Relaxed crystal structures

Ta16W16Ni (R-3m), no spin, relaxed in r2SCAN:
{"group": "R-3m", "cell": {"a": 9.093, "c": 23.203}, "sites": [["Ni", "3a", 0, 0, 0], ["Ta", "6c", 0, 0, 0.0918], ["W", "6c", 0, 0, 0.1997], ["W", "6c", 0, 0, 0.3146], ["Ta", "6c", 0, 0, 0.4375], ["Ta", "18h", 0.4979, 0.5021, 0.0614], ["W", "18h", 0.4973, 0.5027, 0.1866], ["W", "18h", 0.4995, 0.5005, 0.3132], ["Ta", "18h", 0.4987, 0.5013, 0.4381]]}

Fe (Fm-3m), no spin, relaxed in r2SCAN:
{"group": "Fm-3m", "cell": {"a": 3.411}, "sites": [["Fe", "4a", 0, 0, 0]]}

Ta7W8Zn (P-43m), no spin, relaxed in r2SCAN:
{"group": "P-43m", "cell": {"a": 6.432}, "sites": [["Zn", "1a", 0, 0, 0], ["Ta", "3c", 0, 0.5, 0.5], ["Ta", "4e", 0.2471, 0.2471, 0.2471], ["W", "1b", 0.5, 0.5, 0.5], ["W", "3d", 0.5, 0, 0], ["W", "4e", 0.7482, 0.7482, 0.7482]]}

MgTa7W8 (P-43m), no spin, relaxed in r2SCAN:
{"group": "P-43m", "cell": {"a": 6.455}, "sites": [["Mg", "1a", 0, 0, 0], ["Ta", "3c", 0, 0.5, 0.5], ["Ta", "4e", 0.2493, 0.2493, 0.2493], ["W", "1b", 0.5, 0.5, 0.5], ["W", "3d", 0.5, 0, 0], ["W", "4e", 0.7464, 0.7464, 0.7464]]}

Co (Fm-3m), no spin, relaxed in r2SCAN:
{"group": "Fm-3m", "cell": {"a": 3.412}, "sites": [["Co", "4a", 0, 0, 0]]}

TaW (Fd-3m), relaxed in BEEF-vdW:
{"group": "Fd-3m", "origin": 2, "cell": {"a": 6.485}, "sites": [["Ta", "8a", 0.125, 0.125, 0.125], ["W", "8b", 0.375, 0.375, 0.375]]}
